Relaxed structures: WSeS on PtSSe

In the stack, the two sheets are strained by up to about 3% to share a cell.

The stack (Pt7S16Se16W9), relaxed in r2SCAN+rVV10:
48
Lattice="9.6277 0 0 -4.8138 8.3378 0 0 0 23.2538" pbc="T T F"
S 4.126 0.795 7.016
S 0.687 1.984 7.018
S 6.877 3.176 7.016
S 3.439 4.367 7.015
S 0 5.558 7.016
S -3.44 6.751 7.017
S 2.752 7.941 7.017
Pt 0 0 8.23
Pt 6.189 1.192 8.226
Pt 2.751 2.382 8.226
Pt -0.688 3.573 8.226
Pt 5.501 4.764 8.224
Pt 2.064 5.954 8.225
Pt -1.376 7.147 8.225
Se 2.065 0.401 9.561
Se 8.251 1.588 9.563
Se 4.815 2.781 9.562
Se 1.373 3.967 9.559
Se -2.069 5.163 9.557
Se 4.127 6.349 9.562
Se 0.691 7.543 9.553
S 0.312 2.024 13.008
S 3.517 2.023 13.009
S 6.726 2.024 13.009
S -1.291 4.8 13.016
S 1.918 4.807 13.015
S 5.126 4.8 13.007
S -2.899 7.576 13.013
S 0.307 7.581 13.022
S 3.517 7.583 13.011
W 0.31 0.17 14.55
W 3.517 0.171 14.554
W 6.728 0.172 14.554
W -1.294 2.947 14.552
W 5.123 2.949 14.551
W 1.915 2.95 14.552
W -2.899 5.727 14.553
W 0.311 5.728 14.556
W 3.521 5.73 14.553
Se 0.31 2.022 16.263
Se 3.519 2.023 16.264
Se 6.728 2.023 16.264
Se -1.295 4.801 16.265
Se 1.915 4.803 16.265
Se 5.124 4.801 16.264
Se -2.9 7.582 16.264
Se 0.31 7.582 16.266
Se 3.52 7.582 16.264
